Relaxed structures from a DFT study of an N vacancy near the interface of Si2N2O on Si(001)

They can include metastable forms and reference structures, such as a clean host or a free molecule. Learned potentials proposed many of the starting structures, and made any amorphous part.

A periodic cell (H8N49O25Si161, net moment 1 μB), relaxed in r2SCAN:
243
Lattice="11.5491 0 0 0 11.5491 0 -0.0578 0.2343 28.0609" pbc="T T T"
O 7.458 7.366 0.088
N 11.383 0.173 0.154
N 3.569 3.413 0.377
Si 9.555 3.89 0.72
Si 6.558 11.449 0.698
Si 5.99 7.603 0.841
Si 1.451 0.354 0.868
Si 9.742 0.065 1
Si 5.168 3.715 0.988
Si 1.427 7.838 0.961
Si 10.543 7.812 0.988
Si 2.132 4.036 1.204
Si 5.843 1.786 2.115
Si 9.69 5.867 2.053
Si 6.012 9.609 2.098
Si 1.954 9.857 2.074
Si 9.544 2.045 2.238
Si 5.644 5.723 2.203
Si 9.8 9.657 2.268
Si 1.72 2.081 2.417
Si 1.965 6.016 2.378
Si 7.708 5.816 3.429
Si 3.955 9.748 3.387
Si 3.844 1.908 3.497
Si 7.655 1.971 3.592
Si 11.515 5.794 3.598
Si 7.829 9.614 3.577
Si 0.133 9.768 3.631
Si 11.389 2.04 3.722
Si 3.871 5.934 3.699
Si 3.866 3.88 4.871
Si 7.706 3.936 4.881
Si 7.725 7.697 4.916
Si 0.021 7.778 4.927
Si 3.906 7.897 4.931
Si 3.875 11.585 4.896
Si 7.729 11.573 4.92
Si -0.011 0.09 5.022
Si 11.509 3.949 5.03
Si 5.78 3.939 6.243
Si 1.959 0.072 6.296
Si 5.793 0.062 6.27
Si 9.606 0.052 6.341
Si 1.954 3.896 6.264
Si 9.575 3.936 6.322
Si 1.959 7.788 6.278
Si 5.81 7.802 6.305
Si 9.64 7.758 6.301
Si 1.946 2 7.647
Si 5.789 2.015 7.608
Si 1.96 5.826 7.606
Si 5.765 5.841 7.633
Si 9.606 2.003 7.661
Si 9.615 5.84 7.676
Si 1.926 9.702 7.655
Si 5.79 9.721 7.667
Si 9.602 9.68 7.682
Si 0.003 2.004 8.992
Si 3.87 2.03 8.988
Si 7.683 2.015 9.011
Si 0.031 5.801 8.976
Si 3.844 5.816 9.005
Si 7.68 5.832 9.017
Si 0.003 9.694 9.018
Si 3.854 9.717 9.019
Si 7.686 9.723 9.054
Si 0.018 7.723 10.316
Si 3.84 7.752 10.324
Si -0.004 0.097 10.36
Si 3.852 0.131 10.358
Si 7.681 0.125 10.399
Si 0.01 3.903 10.395
Si 3.833 3.908 10.414
Si 7.684 3.909 10.411
Si 7.67 7.761 10.35
Si 9.632 7.728 11.637
Si 9.627 0.113 11.725
Si 1.925 0.171 11.712
Si 5.74 7.713 11.687
Si 1.927 7.761 11.683
Si 5.746 0.136 11.754
Si 1.906 3.906 11.807
Si 5.751 3.886 11.781
Si 9.63 3.897 11.762
Si 1.908 9.747 12.938
Si 5.713 9.672 12.944
Si 9.635 9.659 12.941
Si 5.758 5.814 13.109
Si 1.922 5.879 13.106
Si 9.586 5.86 13.063
Si 1.891 2.002 13.25
Si 5.736 2.015 13.239
Si 9.666 1.988 13.179
Si 7.666 9.527 14.183
Si 3.796 9.688 14.29
Si 0.007 9.842 14.277
Si 11.501 6.005 14.397
Si 7.739 1.943 14.529
Si 3.851 5.813 14.493
Si 7.682 5.767 14.473
Si 3.798 1.993 14.68
Si -0.026 2.055 14.695
Si 7.669 11.356 15.561
Si 7.574 7.743 15.725
Si 3.769 7.818 15.697
Si 11.511 8.02 15.667
Si 3.833 11.434 15.842
Si 7.813 3.885 15.923
Si -0.005 4.201 15.859
Si 11.453 11.511 15.947
Si 3.778 4.011 16.054
Si 9.524 8.229 16.893
Si 5.855 10.668 16.855
Si 1.849 7.888 17.058
Si 5.626 8.157 17.062
Si 9.358 11.105 17.145
Si 5.843 3.679 17.194
Si 1.892 11.102 17.186
Si 9.734 4.433 17.337
Si 1.795 4.667 17.324
O 9.218 0.997 17.974
N 1.704 6.336 17.986
N 1.915 9.48 17.974
N 9.069 9.599 18.058
N 5.992 2.188 18.256
H 10.09 3.362 18.297
O 5.265 7.265 18.448
N 2.119 0.715 18.502
O 1.541 3.47 18.474
Si 9.759 6.612 18.461
N 6.214 4.686 18.627
Si 6.117 0.476 18.672
N 8.236 7.172 19.096
Si 1.699 2.162 19.367
Si 5.399 5.966 19.436
Si 8.793 1.424 19.459
Si 6.623 3.256 19.462
Si 8.285 8.862 19.489
N 11.034 7.149 19.565
N 4.832 11.176 19.56
Si 3.316 0.312 19.714
Si 1.118 6.565 19.653
Si 1.638 9.486 19.673
N 7.421 0.473 19.86
N 8.223 2.999 19.912
H 7.865 6.671 19.895
O 6.813 9.402 20.039
N 4.012 5.142 20.074
O 0.073 9.73 20.052
N 3.252 2.003 20.305
N 2.096 7.972 20.324
O 10.061 1.132 20.416
N 2.476 10.682 20.625
Si 4.173 3.518 20.655
N 1.192 5.29 20.662
Si 10.864 8.432 20.701
O 5.725 3.096 20.832
O 6.228 6.432 20.826
Si 5.448 10.014 20.764
N 0.86 2.12 20.932
N 9.24 8.805 20.939
Si 2.677 5.328 21.303
N 4.712 8.563 21.435
Si 7.346 0.333 21.57
Si 10.813 2.01 21.558
Si 8.438 3.237 21.622
O 10.053 3.439 21.748
Si 3.042 8.106 21.783
Si 2.212 2.424 21.951
N 3.145 3.809 21.961
H 7.713 4.425 22.043
N 5.816 11.246 22.003
Si 5.889 7.425 22.083
O -0.008 8.195 22.176
Si 2.345 10.813 22.295
N 8.505 10.918 22.345
N 7.938 1.76 22.441
N 2.949 6.553 22.523
Si 8.658 9.239 22.47
O 3.379 0.494 22.682
N 7.197 8.331 22.783
O 0.956 11.331 22.905
H 6.086 2.53 22.992
N 2.671 9.317 22.984
Si 4.954 0.521 23.237
N 10.545 1.308 23.164
Si 8.957 0.65 23.384
N 5.274 2.207 23.509
N 5.37 6.384 23.475
N 1.624 2.312 23.574
Si 11.142 8.021 23.737
H 6.862 8.598 23.709
Si 0.514 1.024 23.862
N 9.734 9.059 23.882
O 7.987 5.635 23.987
Si 3.717 6.086 23.99
N 10.713 6.379 23.956
N 3.503 4.399 24.438
Si 1.912 3.677 24.625
Si 6.512 5.851 24.577
Si 2.242 9.387 24.643
Si 4.718 3.267 24.721
Si 0.085 5.098 24.683
Si 9.374 5.761 24.804
N 5.161 11.447 24.799
N 0.915 8.256 24.857
N 8.442 11.479 24.913
N 10.147 4.234 25.041
H 1.871 10.737 24.967
H 4.918 10.496 25.056
O 6.143 4.259 25.163
Si 9.193 9.957 25.255
O 0.57 0.729 25.444
N 3.201 6.834 25.456
O 3.557 9.324 25.681
O 6.545 6.864 25.824
N 4.274 2.265 26.047
Si 1.518 7.105 26.018
Si 5.401 0.957 26.106
O 8.088 9.064 26.068
N 6.892 1.889 26.165
N 0.574 5.757 26.248
O 9.056 6.611 26.165
O 10.419 10.441 26.226
N 9.799 1.638 26.309
N 1.717 3.304 26.309
Si 8.273 0.883 26.387
Si 9.881 3.323 26.449
Si 10.996 0.405 26.552
Si 7.813 7.561 26.596
Si 6.931 3.51 26.685
Si 3.63 8.016 26.661
Si 3 2.539 27.179
N 8.455 3.885 27.25
Si 0.842 4.426 27.35
N 2.095 7.867 27.445
O 5.458 11.617 27.461
O 5.899 4.228 27.64
H 10.071 8.202 27.638
O 2.469 1.082 27.743
N 10.865 3.813 27.746
O 4.869 8.046 27.654
N 8.162 11.774 28.013

A periodic cell (H8N49O25Si161, net moment 1 μB), relaxed in r2SCAN:
243
Lattice="11.5491 0 0 0 11.5491 0 -0.0578 0.2343 28.0609" pbc="T T T"
O 7.422 7.406 0.087
N 11.33 0.21 0.185
N 3.521 3.399 0.535
Si 6.551 11.446 0.634
Si 9.465 3.891 0.792
Si 5.963 7.625 0.846
Si 9.706 0.093 0.997
Si 1.361 0.364 0.958
Si 5.146 3.735 0.983
Si 1.42 7.85 0.979
Si 10.522 7.816 1.011
Si 2.105 4.041 1.336
Si 5.821 1.784 2.089
Si 9.647 5.883 2.102
Si 5.993 9.634 2.094
Si 1.903 9.859 2.125
Si 5.623 5.74 2.215
Si 9.507 2.04 2.299
Si 9.773 9.675 2.272
Si 1.948 6.048 2.439
Si 1.662 2.077 2.514
Si 3.931 9.758 3.401
Si 3.83 1.895 3.501
Si 7.67 5.83 3.471
Si 7.601 1.957 3.612
Si 11.483 5.801 3.634
Si 7.799 9.615 3.584
Si 3.866 5.952 3.727
Si 0.086 9.76 3.665
Si 11.332 2.042 3.799
Si 3.847 3.877 4.866
Si 7.671 3.928 4.893
Si 7.693 7.709 4.937
Si 3.889 7.91 4.948
Si 3.855 11.589 4.91
Si 7.698 11.566 4.937
Si 11.53 7.777 4.956
Si 11.502 0.079 5.058
Si 11.475 3.961 5.072
Si 1.937 0.065 6.305
Si 1.939 3.89 6.269
Si 5.749 3.935 6.251
Si 9.534 3.937 6.343
Si 1.934 7.786 6.286
Si 5.784 7.807 6.326
Si 9.603 7.754 6.326
Si 5.766 11.599 6.285
Si 9.57 11.59 6.364
Si 5.766 2.009 7.614
Si 1.944 5.819 7.611
Si 5.737 5.835 7.64
Si 1.93 1.994 7.651
Si 9.578 1.998 7.673
Si 9.579 5.835 7.698
Si 1.903 9.696 7.666
Si 5.768 9.721 7.688
Si 9.572 9.674 7.709
Si -0.016 1.994 8.99
Si 3.851 2.016 8.994
Si 7.656 2.005 9.016
Si 0.011 5.788 8.974
Si 3.823 5.807 9.013
Si 7.645 5.824 9.03
Si -0.017 9.685 9.024
Si 3.83 9.707 9.029
Si 7.657 9.718 9.071
Si 0.002 7.709 10.309
Si 3.822 7.742 10.327
Si -0.019 0.088 10.357
Si 3.837 0.12 10.365
Si 7.659 0.119 10.407
Si -0.006 3.889 10.39
Si 3.817 3.895 10.414
Si 7.658 3.895 10.411
Si 7.638 7.753 10.351
Si 9.607 7.715 11.613
Si 9.611 0.097 11.716
Si 1.909 0.153 11.713
Si 1.911 7.744 11.679
Si 5.719 7.708 11.695
Si 5.728 0.118 11.766
Si 1.89 3.886 11.804
Si 5.733 3.867 11.786
Si 9.609 3.88 11.751
Si 9.613 9.639 12.919
Si 1.896 9.726 12.934
Si 9.563 5.851 13.03
Si 5.7 9.658 12.962
Si 5.747 5.803 13.1
Si 1.913 5.861 13.096
Si 1.882 1.983 13.246
Si 5.72 1.996 13.246
Si 9.651 1.969 13.163
Si 7.665 9.518 14.187
Si -0.019 9.806 14.247
Si 3.777 9.674 14.297
Si 11.475 5.987 14.352
Si 7.732 1.918 14.516
Si 3.847 5.789 14.479
Si 7.677 5.763 14.451
Si 3.783 1.964 14.684
Si 11.507 2.023 14.67
Si 11.503 7.983 15.639
Si 7.653 11.341 15.573
Si 7.596 7.728 15.722
Si 3.779 7.789 15.687
Si -0.027 4.185 15.799
Si 7.824 3.874 15.878
Si 3.796 11.409 15.863
Si 11.412 11.467 15.905
Si 3.802 3.989 16.041
Si 9.546 8.196 16.912
Si 5.836 10.664 16.866
Si 1.845 7.855 17.022
Si 5.643 8.159 17.04
Si 5.888 3.66 17.174
Si 1.784 4.642 17.237
Si 1.815 11.045 17.167
Si 9.348 11.083 17.152
Si 9.734 4.398 17.307
N 1.879 9.415 17.943
O 9.254 0.972 17.983
N 1.69 6.296 17.966
N 9.085 9.565 18.058
N 6.087 2.172 18.2
H 10.081 3.317 18.254
O 1.46 3.485 18.38
O 5.31 7.256 18.42
N 1.923 0.608 18.493
Si 9.761 6.554 18.464
N 6.289 4.678 18.591
Si 6.13 0.472 18.687
N 8.256 7.129 19.114
Si 1.69 2.148 19.244
Si 6.657 3.236 19.438
Si 5.51 5.97 19.405
Si 8.807 1.397 19.468
Si 8.294 8.831 19.498
Si 3.288 0.318 19.629
Si 1.138 6.559 19.608
N 11.03 6.998 19.643
Si 1.627 9.445 19.647
N 4.826 11.186 19.56
N 3.341 2.051 19.807
N 7.442 0.45 19.864
N 8.238 2.974 19.93
N 4.099 5.125 19.994
H 7.935 6.652 19.951
O 6.815 9.377 19.977
O 0.057 9.611 20.03
N 2.106 7.903 20.304
O 10.059 1.059 20.435
Si 4.126 3.396 20.461
N 2.463 10.651 20.56
N 0.748 2.381 20.731
O 5.685 3.082 20.747
N 1.419 5.26 20.656
Si 10.849 8.348 20.739
Si 5.481 10.018 20.749
O 6.24 6.453 20.829
N 9.234 8.754 20.957
Si 3.008 5.461 21.266
N 4.715 8.579 21.416
Si 10.81 1.993 21.523
Si 7.414 0.312 21.593
Si 1.219 3.819 21.551
Si 8.409 3.223 21.653
O 10.034 3.436 21.714
N 3.054 3.758 21.803
Si 3.061 8.154 21.779
N 5.91 11.18 21.985
H 7.688 4.418 22.069
Si 5.891 7.441 22.11
O -0.01 8.114 22.195
Si 2.359 10.837 22.236
N 8.623 10.936 22.347
N 7.974 1.747 22.468
N 3.04 6.596 22.508
Si 8.68 9.252 22.498
O 3.483 0.367 22.601
N 7.166 8.424 22.763
O 1.024 11.467 22.849
N 2.579 9.318 22.94
Si 5.004 0.492 23.169
N 10.655 1.397 23.168
N 4.958 2.213 23.236
Si 9.052 0.686 23.402
Si 3.465 2.99 23.356
N 5.378 6.383 23.484
H 5.724 2.711 23.677
H 6.842 8.659 23.702
N 1.889 2.378 23.816
O 8.036 5.961 23.847
Si 11.155 8 23.778
Si 0.674 1.138 23.867
N 9.755 9.053 23.908
Si 3.74 6.063 24.044
N 10.736 6.37 24.024
N 3.324 4.413 24.306
Si 6.59 5.953 24.594
Si 2.231 9.398 24.625
N 5.333 11.551 24.737
Si -0.011 5.078 24.844
Si 9.318 5.842 24.803
Si 1.831 3.747 24.919
N 0.935 8.239 24.87
H 5.549 10.587 24.942
H 1.819 10.737 24.946
N 8.509 11.526 24.914
N 10.005 4.294 25.133
O 6.555 4.48 25.255
Si 9.258 10.011 25.277
O 0.58 0.81 25.448
N 3.192 6.785 25.509
O 3.555 9.304 25.624
O 6.526 7.143 25.709
Si 5.343 1.064 26.106
Si 1.505 7.099 26.063
N 6.878 1.964 26.161
N 4.159 2.171 26.18
O 8.982 6.642 26.192
O 8.173 9.168 26.151
O 10.502 10.491 26.216
N 9.789 1.698 26.339
Si 8.242 0.961 26.381
N 0.515 5.795 26.38
Si 11.004 0.482 26.555
N 1.687 3.357 26.553
Si 9.789 3.38 26.552
Si 6.865 3.62 26.635
Si 7.787 7.665 26.592
Si 3.621 8.037 26.653
Si 3.017 2.485 27.288
N 8.376 3.87 27.411
O 5.55 11.544 27.37
Si 0.781 4.474 27.521
N 2.088 7.908 27.464
O 5.814 4.291 27.635
O 4.832 8.073 27.681
H 10.066 8.188 27.658
N 10.795 3.859 27.846
O 2.387 1.066 27.896
N 8.165 0.259 28.015

A periodic cell (H8N49O25Si161, charge -1), relaxed in r2SCAN:
243
Lattice="11.5491 0 0 0 11.5491 0 -0.0578 0.2343 28.0609" pbc="T T T"
O 7.524 7.305 0.051
N 11.339 0.195 0.18
N 3.553 3.289 0.43
Si 9.432 3.912 0.649
Si 6.512 11.49 0.634
Si 6.048 7.609 0.755
Si 1.384 0.289 0.931
Si 5.166 3.675 0.914
Si 1.474 7.818 0.941
Si 9.689 0.087 0.966
Si 10.563 7.808 0.991
Si 2.165 3.904 1.35
Si 9.648 5.868 2.043
Si 6.021 9.614 2.042
Si 5.843 1.787 2.121
Si 5.629 5.722 2.126
Si 1.924 9.809 2.125
Si 9.502 2.063 2.217
Si 9.787 9.669 2.243
Si 1.982 5.972 2.372
Si 1.717 1.973 2.526
Si 7.672 5.824 3.421
Si 3.964 9.73 3.381
Si 3.866 1.863 3.534
Si 7.643 1.969 3.606
Si 11.501 5.771 3.572
Si 7.812 9.618 3.556
Si 0.094 9.753 3.649
Si 11.334 2.035 3.743
Si 3.89 5.929 3.677
Si 3.865 3.873 4.859
Si 7.685 3.941 4.88
Si 7.696 7.702 4.903
Si -0.008 7.753 4.916
Si 3.905 7.881 4.923
Si 3.887 11.549 4.918
Si 7.72 11.566 4.923
Si 11.504 0.079 5.034
Si 11.489 3.949 5.035
Si 5.764 3.934 6.249
Si 1.944 0.061 6.289
Si 1.946 3.891 6.253
Si 9.553 3.94 6.327
Si 9.612 7.743 6.297
Si 1.941 7.776 6.262
Si 5.795 7.798 6.312
Si 5.794 11.59 6.291
Si 9.583 11.587 6.361
Si 1.935 1.994 7.641
Si 5.776 2.009 7.615
Si 1.945 5.819 7.604
Si 5.746 5.835 7.643
Si 9.584 2.002 7.667
Si 9.588 5.836 7.691
Si 1.904 9.689 7.652
Si 5.782 9.708 7.69
Si 9.581 9.663 7.698
Si -0.012 2 8.99
Si 3.853 2.024 8.992
Si 7.665 2.012 9.023
Si 0.015 5.796 8.979
Si 3.824 5.814 9.012
Si 7.655 5.83 9.036
Si -0.013 9.682 9.025
Si 3.832 9.71 9.024
Si 7.67 9.711 9.078
Si 0.002 7.714 10.326
Si 3.818 7.749 10.336
Si -0.021 0.093 10.361
Si 3.832 0.128 10.364
Si 7.662 0.122 10.412
Si -0.007 3.896 10.398
Si 3.814 3.904 10.419
Si 7.66 3.904 10.425
Si 7.644 7.754 10.376
Si 9.613 7.723 11.649
Si 9.61 0.11 11.734
Si 1.906 0.167 11.722
Si 5.712 7.719 11.713
Si 1.909 7.756 11.702
Si 5.723 0.133 11.77
Si 1.887 3.9 11.819
Si 5.727 3.885 11.798
Si 9.61 3.895 11.772
Si 1.89 9.746 12.955
Si 5.683 9.679 12.975
Si 9.613 9.657 12.952
Si 5.729 5.814 13.129
Si 1.904 5.872 13.125
Si 9.565 5.857 13.075
Si 9.645 1.985 13.189
Si 1.874 1.998 13.265
Si 5.709 2.014 13.258
Si 7.646 9.534 14.201
Si 3.764 9.706 14.329
Si -0.016 9.844 14.285
Si 11.477 6.002 14.409
Si 7.717 1.942 14.539
Si 3.829 5.803 14.521
Si 7.66 5.77 14.483
Si 3.775 1.99 14.707
Si 11.501 2.055 14.702
Si 7.634 11.359 15.586
Si 7.557 7.747 15.739
Si 3.748 7.818 15.712
Si 11.5 8.021 15.674
Si 7.79 3.888 15.93
Si -0.021 4.201 15.871
Si 3.783 11.445 15.902
Si 11.419 11.513 15.952
Si 3.763 4 16.093
Si 9.515 8.236 16.899
Si 5.822 10.672 16.891
Si 1.832 7.899 17.079
Si 5.605 8.15 17.082
Si 5.841 3.66 17.23
Si 9.331 11.123 17.166
Si 9.71 4.432 17.342
Si 1.817 11.138 17.259
Si 1.767 4.663 17.36
O 9.21 1.014 17.989
N 1.688 6.341 17.993
N 1.889 9.484 17.973
N 9.06 9.6 18.051
N 6.023 2.175 18.255
H 10.04 3.361 18.306
O 5.245 7.236 18.439
O 1.445 3.502 18.493
Si 9.756 6.611 18.461
N 1.938 0.703 18.587
N 6.209 4.675 18.637
Si 6.109 0.477 18.717
N 8.229 7.17 19.073
Si 8.774 1.445 19.481
Si 1.691 2.232 19.46
Si 6.562 3.244 19.507
Si 5.393 5.947 19.458
Si 8.267 8.856 19.49
N 11.026 7.132 19.566
N 4.803 11.199 19.573
Si 3.285 0.382 19.72
Si 1.121 6.585 19.673
Si 1.64 9.507 19.686
N 7.44 0.449 19.877
H 7.84 6.666 19.865
N 3.335 2.082 20.017
N 8.16 2.994 19.96
O 6.784 9.388 19.976
O 0.059 9.723 20.022
N 4.031 5.115 20.097
N 2.104 7.979 20.316
O 10.053 1.16 20.426
N 2.478 10.693 20.626
Si 4.079 3.437 20.736
N 1.246 5.339 20.716
Si 10.853 8.437 20.688
O 6.236 6.465 20.811
Si 5.444 10.018 20.755
O 5.67 3.095 20.867
N 9.227 8.791 20.93
N 0.8 2.346 20.991
Si 2.78 5.417 21.294
N 4.706 8.583 21.446
Si 7.406 0.295 21.6
Si 10.773 2.069 21.563
Si 8.321 3.218 21.685
O 9.929 3.468 21.765
Si 3.044 8.124 21.799
N 3.042 3.876 21.998
N 5.892 11.19 21.983
H 7.574 4.383 22.127
Si 5.891 7.437 22.093
O 0.005 8.204 22.14
Si 1.456 3.333 22.301
Si 2.323 10.798 22.297
N 8.619 10.92 22.357
N 7.936 1.722 22.498
N 3.029 6.584 22.539
Si 8.691 9.231 22.488
O 3.461 0.232 22.813
N 7.184 8.4 22.756
O 0.952 11.374 22.894
N 2.548 9.27 22.968
Si 5.005 0.451 23.202
N 10.63 1.407 23.197
Si 9.045 0.67 23.403
N 4.903 2.166 23.392
H 5.742 2.728 23.457
N 5.439 6.367 23.468
N 1.879 2.304 23.715
Si 11.191 7.928 23.696
H 6.849 8.658 23.685
Si 0.011 4.632 23.781
N 10.83 6.259 23.785
Si 0.658 1.087 23.879
O 8.158 5.889 23.864
N 9.775 8.987 23.893
Si 3.795 6.072 24.021
Si 3.542 2.751 24.299
Si 6.682 5.9 24.524
N 3.336 4.477 24.611
Si 2.191 9.374 24.63
Si 9.522 5.763 24.734
N 5.409 11.452 24.755
N 10.144 4.155 24.884
N 0.902 8.182 24.877
N 8.535 11.48 24.919
H 5.294 10.482 25.01
H 1.678 10.665 24.967
O 6.521 4.406 25.134
Si 1.712 4.427 25.288
Si 9.297 9.957 25.258
N 3.291 6.961 25.425
O 0.598 0.774 25.467
O 3.535 9.462 25.646
O 6.678 7.003 25.722
N 3.969 2.073 25.908
Si 5.346 1.037 26.015
Si 1.609 7.119 26.038
N 6.853 1.935 26.103
O 9.215 6.605 26.125
O 8.246 9.091 26.157
O 10.517 10.457 26.225
Si 8.242 0.935 26.346
N 9.792 1.676 26.346
Si 9.885 3.379 26.378
N 1.035 5.628 26.429
Si 11.008 0.451 26.545
N 1.588 3.228 26.53
Si 6.908 3.604 26.507
Si 7.95 7.557 26.555
Si 3.682 8.156 26.609
Si 2.917 2.414 27.208
N 8.43 3.92 27.198
N 2.156 7.993 27.435
O 5.394 11.741 27.436
O 5.837 4.16 27.556
Si 0.817 4.378 27.589
O 4.946 8.16 27.586
H 10.118 8.196 27.638
N 10.775 3.929 27.747
O 2.424 0.977 27.856
N 8.119 0.26 27.989

A periodic cell (H8N49O25Si161, charge -1), relaxed in r2SCAN:
243
Lattice="11.5491 0 0 0 11.5491 0 -0.0578 0.2343 28.0609" pbc="T T T"
O 7.417 7.395 0.082
N 11.339 0.193 0.192
N 3.525 3.406 0.571
Si 6.566 11.43 0.637
Si 9.469 3.889 0.774
Si 5.957 7.617 0.834
Si 9.715 0.088 0.999
Si 1.364 0.356 0.969
Si 5.155 3.735 0.994
Si 1.416 7.841 0.965
Si 10.518 7.814 1.012
Si 2.095 4.056 1.332
Si 5.824 1.776 2.088
Si 9.646 5.878 2.098
Si 5.993 9.623 2.094
Si 1.902 9.848 2.126
Si 5.624 5.741 2.219
Si 9.509 2.042 2.293
Si 9.775 9.672 2.278
Si 1.942 6.054 2.444
Si 1.656 2.087 2.511
Si 3.931 9.756 3.402
Si 3.826 1.897 3.496
Si 7.671 5.833 3.472
Si 7.604 1.956 3.609
Si 11.478 5.805 3.636
Si 7.798 9.612 3.586
Si 3.863 5.955 3.727
Si 0.088 9.756 3.67
Si 11.329 2.045 3.799
Si 3.851 0.043 4.907
Si 3.844 3.88 4.864
Si 7.67 3.928 4.891
Si 7.694 7.709 4.941
Si 7.697 11.567 4.936
Si 11.527 7.778 4.962
Si 3.888 7.912 4.952
Si 11.501 0.08 5.057
Si 11.472 3.964 5.073
Si 1.935 0.07 6.305
Si 5.763 0.056 6.283
Si 1.937 3.897 6.269
Si 5.745 3.94 6.25
Si 9.531 3.943 6.345
Si 1.933 7.79 6.29
Si 5.782 7.812 6.329
Si 9.601 7.759 6.333
Si 9.568 11.594 6.365
Si 5.762 2.016 7.613
Si 1.941 5.825 7.615
Si 5.733 5.84 7.643
Si 1.926 2 7.652
Si 9.575 2.004 7.673
Si 9.575 5.84 7.703
Si 1.9 9.703 7.668
Si 5.765 9.728 7.69
Si 9.57 9.681 7.713
Si 3.846 2.026 8.995
Si 7.652 2.015 9.016
Si 11.529 2.003 8.992
Si 0.008 5.797 8.979
Si 3.82 5.816 9.017
Si 7.641 5.833 9.034
Si 3.827 9.717 9.031
Si 11.529 9.694 9.027
Si 7.653 9.729 9.074
Si -0.003 7.719 10.314
Si 3.818 7.753 10.331
Si 3.832 0.131 10.367
Si 7.653 0.131 10.408
Si 11.526 0.098 10.36
Si -0.011 3.898 10.394
Si 3.812 3.904 10.418
Si 7.652 3.904 10.415
Si 7.633 7.765 10.355
Si 9.601 7.729 11.618
Si 9.605 0.112 11.717
Si 1.904 0.166 11.716
Si 5.714 7.724 11.701
Si 1.906 7.758 11.684
Si 5.723 0.134 11.768
Si 1.885 3.897 11.81
Si 5.727 3.88 11.791
Si 9.603 3.892 11.754
Si 1.89 9.741 12.939
Si 9.604 9.655 12.923
Si 9.557 5.864 13.035
Si 5.693 9.677 12.968
Si 5.74 5.818 13.103
Si 1.906 5.874 13.101
Si 9.644 1.982 13.167
Si 1.876 1.995 13.252
Si 5.712 2.009 13.251
Si 7.657 9.536 14.195
Si -0.028 9.831 14.248
Si 3.77 9.7 14.304
Si 11.468 6.003 14.359
Si 7.726 1.929 14.52
Si 3.841 5.808 14.483
Si 7.669 5.774 14.455
Si 3.776 1.98 14.691
Si 11.498 2.043 14.675
Si 11.492 8.007 15.636
Si 7.641 11.356 15.587
Si 7.584 7.741 15.723
Si 3.768 7.813 15.686
Si -0.028 4.203 15.809
Si 7.817 3.885 15.882
Si 3.78 11.43 15.879
Si 11.4 11.489 15.91
Si 3.793 4.008 16.043
Si 9.534 8.21 16.91
Si 5.822 10.672 16.877
Si 1.833 7.888 17.019
Si 5.631 8.163 17.046
Si 5.878 3.661 17.174
Si 1.794 11.089 17.194
Si 9.339 11.096 17.166
Si 9.726 4.41 17.309
Si 1.784 4.667 17.252
N 1.685 6.332 17.942
N 1.858 9.446 17.94
O 9.255 0.974 18.008
N 9.073 9.573 18.057
N 6.072 2.168 18.188
H 10.065 3.326 18.255
O 1.469 3.503 18.37
O 5.3 7.249 18.412
N 1.887 0.643 18.517
Si 9.759 6.568 18.461
N 6.283 4.678 18.583
Si 6.115 0.474 18.703
N 8.247 7.137 19.097
Si 1.65 2.2 19.31
Si 6.637 3.232 19.431
Si 5.486 5.958 19.404
Si 8.801 1.4 19.496
Si 8.279 8.834 19.5
Si 3.261 0.342 19.639
Si 1.146 6.577 19.601
N 11.028 7.021 19.62
N 4.803 11.197 19.567
Si 1.611 9.468 19.651
N 3.318 2.059 19.831
N 7.431 0.444 19.874
N 8.21 2.971 19.933
H 7.908 6.65 19.922
N 4.088 5.115 19.98
O 6.796 9.377 19.969
O 0.038 9.629 20.03
N 2.098 7.933 20.291
O 10.042 1.087 20.476
Si 4.108 3.394 20.493
N 1.418 5.281 20.604
N 2.446 10.665 20.563
O 5.675 3.062 20.738
Si 10.841 8.354 20.73
N 0.703 2.486 20.75
O 6.234 6.452 20.817
Si 5.46 10.017 20.752
N 9.221 8.75 20.953
Si 2.977 5.425 21.254
N 4.705 8.572 21.414
Si 10.799 2.058 21.548
Si 7.401 0.295 21.607
Si 8.333 3.207 21.667
O 9.936 3.452 21.749
Si 1.009 3.983 21.72
N 3.082 3.776 21.823
Si 3.048 8.14 21.771
N 5.899 11.164 21.996
H 7.574 4.38 22.076
Si 5.878 7.429 22.105
O -0.022 8.111 22.185
Si 2.344 10.829 22.241
N 8.62 10.925 22.354
N 7.94 1.725 22.488
N 3.034 6.582 22.492
Si 8.673 9.24 22.5
O 3.479 0.338 22.615
N 7.159 8.41 22.76
N 2.566 9.304 22.934
O 1.006 11.456 22.85
Si 4.994 0.486 23.181
N 10.651 1.414 23.185
N 4.944 2.199 23.25
Si 3.451 2.998 23.335
Si 9.057 0.684 23.401
N 5.374 6.368 23.48
H 5.725 2.709 23.646
H 6.828 8.653 23.694
Si 11.15 7.976 23.769
Si 0.684 1.138 23.868
N 1.953 2.305 23.892
O 8.04 5.944 23.86
N 9.75 9.034 23.909
Si 3.727 6.039 24.028
N 10.739 6.348 24.013
N 3.321 4.397 24.333
Si 6.587 5.935 24.588
Si 2.219 9.385 24.617
Si 0.012 5.001 24.751
Si 9.335 5.823 24.807
N 5.328 11.542 24.751
Si 1.845 3.69 24.948
N 0.926 8.226 24.863
H 1.807 10.722 24.939
N 8.52 11.515 24.919
H 5.497 10.57 24.961
N 10.005 4.265 25.112
O 6.544 4.465 25.259
Si 9.259 9.995 25.277
O 0.57 0.781 25.45
N 3.188 6.782 25.494
O 3.541 9.301 25.629
O 6.525 7.123 25.71
Si 1.494 7.072 26.041
Si 5.361 1.05 26.12
N 6.895 1.949 26.169
O 8.99 6.626 26.198
O 8.171 9.152 26.151
O 10.493 10.468 26.236
N 4.215 2.182 26.264
N 0.518 5.758 26.333
Si 8.255 0.945 26.382
N 9.797 1.684 26.361
Si 9.798 3.37 26.539
Si 11.005 0.461 26.558
N 1.708 3.323 26.593
Si 6.862 3.607 26.634
Si 7.789 7.646 26.584
Si 3.608 8.021 26.64
Si 3.037 2.475 27.327
N 8.382 3.865 27.4
O 5.575 11.511 27.371
Si 0.785 4.472 27.498
N 2.075 7.881 27.454
O 5.837 4.294 27.657
O 4.815 8.06 27.68
H 10.055 8.188 27.662
N 10.8 3.857 27.839
O 2.417 1.045 27.931
N 8.176 0.243 28.024
